Relaxed structures: ScInSe2

Biaxial strain was applied to ScInSe2 in the (0001) plane. Positive strain is tensile. Indices refer to the conventional cell of the ordered crystal (P63/mmc). The atoms and the rest of the lattice relaxed, so that the only stress is the imposed one.

ScInSe2 (P63/mmc), relaxed in HSE06 (our DFT code):
{"group": "P6_3/mmc", "cell": {"a": 3.905, "c": 15.444}, "sites": [["In", "2c", "1/3", "2/3", 0.25], ["Sc", "2a", 0, 0, 0], ["Se", "4f", "1/3", "2/3", 0.5986]]}

ScInSe2 (P63/mmc), relaxed in r2SCAN+rVV10 (our DFT code):
{"group": "P6_3/mmc", "cell": {"a": 3.877, "c": 15.301}, "sites": [["In", "2c", "1/3", "2/3", 0.25], ["Sc", "2a", 0, 0, 0], ["Se", "4f", "1/3", "2/3", 0.6003]]}

ScInSe2 (P63/mmc), relaxed in r2SCAN-L (VASP):
{"group": "P6_3/mmc", "cell": {"a": 3.906, "c": 15.442}, "sites": [["In", "2c", "1/3", "2/3", 0.25], ["Sc", "2a", 0, 0, 0], ["Se", "4f", "1/3", "2/3", 0.5987]]}

ScInSe2 (P63/mmc), relaxed in B1WC (VASP):
{"group": "P6_3/mmc", "cell": {"a": 3.839, "c": 15.217}, "sites": [["In", "2c", "1/3", "2/3", 0.25], ["Sc", "2a", 0, 0, 0], ["Se", "4f", "1/3", "2/3", 0.6007]]}

ScInSe2 (P63/mmc), -2% biaxial strain in the (0001) plane, relaxed in HSE06 (our DFT code):
{"group": "P6_3/mmc", "cell": {"a": 3.827, "c": 15.61}, "sites": [["In", "2c", "1/3", "2/3", 0.25], ["Sc", "2a", 0, 0, 0], ["Se", "4f", "1/3", "2/3", 0.5994]]}

ScInSe2 (P63/mmc), -2% biaxial strain in the (0001) plane, relaxed in PBEsol (our DFT code):
{"group": "P6_3/mmc", "cell": {"a": 3.755, "c": 15.343}, "sites": [["In", "2c", "1/3", "2/3", 0.25], ["Sc", "2a", 0, 0, 0], ["Se", "4f", "1/3", "2/3", 0.6025]]}

ScInSe2 (P63/mmc), -2% biaxial strain in the (0001) plane, relaxed in r2SCAN (our DFT code):
{"group": "P6_3/mmc", "cell": {"a": 3.827, "c": 15.547}, "sites": [["In", "2c", "1/3", "2/3", 0.25], ["Sc", "2a", 0, 0, 0], ["Se", "4f", "1/3", "2/3", 0.6002]]}

ScInSe2 (P63/mmc), -2% biaxial strain in the (0001) plane, relaxed in r2SCAN+rVV10 (our DFT code):
{"group": "P6_3/mmc", "cell": {"a": 3.799, "c": 15.47}, "sites": [["In", "2c", "1/3", "2/3", 0.25], ["Sc", "2a", 0, 0, 0], ["Se", "4f", "1/3", "2/3", 0.6011]]}

ScInSe2 (P63/mmc), -2% biaxial strain in the (0001) plane, relaxed in r2SCAN-L (VASP):
{"group": "P6_3/mmc", "cell": {"a": 3.828, "c": 15.605}, "sites": [["In", "2c", "1/3", "2/3", 0.25], ["Sc", "2a", 0, 0, 0], ["Se", "4f", "1/3", "2/3", 0.5995]]}

ScInSe2 (P63/mmc), -2% biaxial strain in the (0001) plane, relaxed in B1WC (VASP):
{"group": "P6_3/mmc", "cell": {"a": 3.763, "c": 15.389}, "sites": [["In", "2c", "1/3", "2/3", 0.25], ["Sc", "2a", 0, 0, 0], ["Se", "4f", "1/3", "2/3", 0.6015]]}

ScInSe2 (P63/mmc), -1% biaxial strain in the (0001) plane, relaxed in HSE06 (our DFT code):
{"group": "P6_3/mmc", "cell": {"a": 3.866, "c": 15.528}, "sites": [["In", "2c", "1/3", "2/3", 0.25], ["Sc", "2a", 0, 0, 0], ["Se", "4f", "1/3", "2/3", 0.599]]}

ScInSe2 (P63/mmc), -1% biaxial strain in the (0001) plane, relaxed in PBEsol (our DFT code):
{"group": "P6_3/mmc", "cell": {"a": 3.793, "c": 15.255}, "sites": [["In", "2c", "1/3", "2/3", 0.25], ["Sc", "2a", 0, 0, 0], ["Se", "4f", "1/3", "2/3", 0.6021]]}

ScInSe2 (P63/mmc), -1% biaxial strain in the (0001) plane, relaxed in r2SCAN (our DFT code):
{"group": "P6_3/mmc", "cell": {"a": 3.866, "c": 15.463}, "sites": [["In", "2c", "1/3", "2/3", 0.25], ["Sc", "2a", 0, 0, 0], ["Se", "4f", "1/3", "2/3", 0.5998]]}

ScInSe2 (P63/mmc), -1% biaxial strain in the (0001) plane, relaxed in r2SCAN+rVV10 (our DFT code):
{"group": "P6_3/mmc", "cell": {"a": 3.838, "c": 15.386}, "sites": [["In", "2c", "1/3", "2/3", 0.25], ["Sc", "2a", 0, 0, 0], ["Se", "4f", "1/3", "2/3", 0.6007]]}

ScInSe2 (P63/mmc), -1% biaxial strain in the (0001) plane, relaxed in r2SCAN-L (VASP):
{"group": "P6_3/mmc", "cell": {"a": 3.867, "c": 15.518}, "sites": [["In", "2c", "1/3", "2/3", 0.25], ["Sc", "2a", 0, 0, 0], ["Se", "4f", "1/3", "2/3", 0.5991]]}

ScInSe2 (P63/mmc), -1% biaxial strain in the (0001) plane, relaxed in B1WC (VASP):
{"group": "P6_3/mmc", "cell": {"a": 3.801, "c": 15.303}, "sites": [["In", "2c", "1/3", "2/3", 0.25], ["Sc", "2a", 0, 0, 0], ["Se", "4f", "1/3", "2/3", 0.6011]]}

ScInSe2 (P63/mmc), +1% biaxial strain in the (0001) plane, relaxed in HSE06 (our DFT code):
{"group": "P6_3/mmc", "cell": {"a": 3.944, "c": 15.359}, "sites": [["In", "2c", "1/3", "2/3", 0.25], ["Sc", "2a", 0, 0, 0], ["Se", "4f", "1/3", "2/3", 0.5981]]}

ScInSe2 (P63/mmc), +1% biaxial strain in the (0001) plane, relaxed in PBEsol (our DFT code):
{"group": "P6_3/mmc", "cell": {"a": 3.87, "c": 15.076}, "sites": [["In", "2c", "1/3", "2/3", 0.25], ["Sc", "2a", 0, 0, 0], ["Se", "4f", "1/3", "2/3", 0.6012]]}

ScInSe2 (P63/mmc), +1% biaxial strain in the (0001) plane, relaxed in r2SCAN (our DFT code):
{"group": "P6_3/mmc", "cell": {"a": 3.944, "c": 15.293}, "sites": [["In", "2c", "1/3", "2/3", 0.25], ["Sc", "2a", 0, 0, 0], ["Se", "4f", "1/3", "2/3", 0.599]]}

ScInSe2 (P63/mmc), +1% biaxial strain in the (0001) plane, relaxed in r2SCAN+rVV10 (our DFT code):
{"group": "P6_3/mmc", "cell": {"a": 3.916, "c": 15.213}, "sites": [["In", "2c", "1/3", "2/3", 0.25], ["Sc", "2a", 0, 0, 0], ["Se", "4f", "1/3", "2/3", 0.5999]]}

ScInSe2 (P63/mmc), +1% biaxial strain in the (0001) plane, relaxed in r2SCAN-L (VASP):
{"group": "P6_3/mmc", "cell": {"a": 3.945, "c": 15.36}, "sites": [["In", "2c", "1/3", "2/3", 0.25], ["Sc", "2a", 0, 0, 0], ["Se", "4f", "1/3", "2/3", 0.5982]]}

ScInSe2 (P63/mmc), +1% biaxial strain in the (0001) plane, relaxed in B1WC (VASP):
{"group": "P6_3/mmc", "cell": {"a": 3.878, "c": 15.127}, "sites": [["In", "2c", "1/3", "2/3", 0.25], ["Sc", "2a", 0, 0, 0], ["Se", "4f", "1/3", "2/3", 0.6003]]}

ScInSe2 (P63/mmc), +2% biaxial strain in the (0001) plane, relaxed in HSE06 (our DFT code):
{"group": "P6_3/mmc", "cell": {"a": 3.983, "c": 15.271}, "sites": [["In", "2c", "1/3", "2/3", 0.25], ["Sc", "2a", 0, 0, 0], ["Se", "4f", "1/3", "2/3", 0.5977]]}

ScInSe2 (P63/mmc), +2% biaxial strain in the (0001) plane, relaxed in PBEsol (our DFT code):
{"group": "P6_3/mmc", "cell": {"a": 3.908, "c": 14.987}, "sites": [["In", "2c", "1/3", "2/3", 0.25], ["Sc", "2a", 0, 0, 0], ["Se", "4f", "1/3", "2/3", 0.6008]]}

ScInSe2 (P63/mmc), +2% biaxial strain in the (0001) plane, relaxed in r2SCAN (our DFT code):
{"group": "P6_3/mmc", "cell": {"a": 3.983, "c": 15.205}, "sites": [["In", "2c", "1/3", "2/3", 0.25], ["Sc", "2a", 0, 0, 0], ["Se", "4f", "1/3", "2/3", 0.5986]]}

ScInSe2 (P63/mmc), +2% biaxial strain in the (0001) plane, relaxed in r2SCAN+rVV10 (our DFT code):
{"group": "P6_3/mmc", "cell": {"a": 3.954, "c": 15.123}, "sites": [["In", "2c", "1/3", "2/3", 0.25], ["Sc", "2a", 0, 0, 0], ["Se", "4f", "1/3", "2/3", 0.5995]]}

ScInSe2 (P63/mmc), +2% biaxial strain in the (0001) plane, relaxed in r2SCAN-L (VASP):
{"group": "P6_3/mmc", "cell": {"a": 3.984, "c": 15.248}, "sites": [["In", "2c", "1/3", "2/3", 0.25], ["Sc", "2a", 0, 0, 0], ["Se", "4f", "1/3", "2/3", 0.5979]]}

ScInSe2 (P63/mmc), +2% biaxial strain in the (0001) plane, relaxed in B1WC (VASP):
{"group": "P6_3/mmc", "cell": {"a": 3.916, "c": 15.035}, "sites": [["In", "2c", "1/3", "2/3", 0.25], ["Sc", "2a", 0, 0, 0], ["Se", "4f", "1/3", "2/3", 0.5998]]}

ScInSe2 (P63/mmc), +2% biaxial strain in the (0001) plane, other dimensions held, relaxed in HSE06 (our DFT code):
{"group": "P6_3/mmc", "cell": {"a": 3.983, "c": 15.445}, "sites": [["In", "2c", "1/3", "2/3", 0.25], ["Sc", "2a", 0, 0, 0], ["Se", "4f", "1/3", "2/3", 0.5971]]}

ScInSe2 (P63/mmc), +2% biaxial strain in the (0001) plane, other dimensions held, relaxed in PBEsol (our DFT code):
{"group": "P6_3/mmc", "cell": {"a": 3.908, "c": 15.167}, "sites": [["In", "2c", "1/3", "2/3", 0.25], ["Sc", "2a", 0, 0, 0], ["Se", "4f", "1/3", "2/3", 0.6001]]}

ScInSe2 (P63/mmc), +2% biaxial strain in the (0001) plane, other dimensions held, relaxed in r2SCAN (our DFT code):
{"group": "P6_3/mmc", "cell": {"a": 3.983, "c": 15.379}, "sites": [["In", "2c", "1/3", "2/3", 0.25], ["Sc", "2a", 0, 0, 0], ["Se", "4f", "1/3", "2/3", 0.5979]]}

ScInSe2 (P63/mmc), +2% biaxial strain in the (0001) plane, other dimensions held, relaxed in r2SCAN+rVV10 (our DFT code):
{"group": "P6_3/mmc", "cell": {"a": 3.954, "c": 15.3}, "sites": [["In", "2c", "1/3", "2/3", 0.25], ["Sc", "2a", 0, 0, 0], ["Se", "4f", "1/3", "2/3", 0.5989]]}

ScInSe2 (P63/mmc), +2% biaxial strain in the (0001) plane, other dimensions held, relaxed in r2SCAN-L (VASP):
{"group": "P6_3/mmc", "cell": {"a": 3.984, "c": 15.442}, "sites": [["In", "2c", "1/3", "2/3", 0.25], ["Sc", "2a", 0, 0, 0], ["Se", "4f", "1/3", "2/3", 0.5972]]}

ScInSe2 (P63/mmc), +2% biaxial strain in the (0001) plane, other dimensions held, relaxed in B1WC (VASP):
{"group": "P6_3/mmc", "cell": {"a": 3.916, "c": 15.219}, "sites": [["In", "2c", "1/3", "2/3", 0.25], ["Sc", "2a", 0, 0, 0], ["Se", "4f", "1/3", "2/3", 0.5992]]}
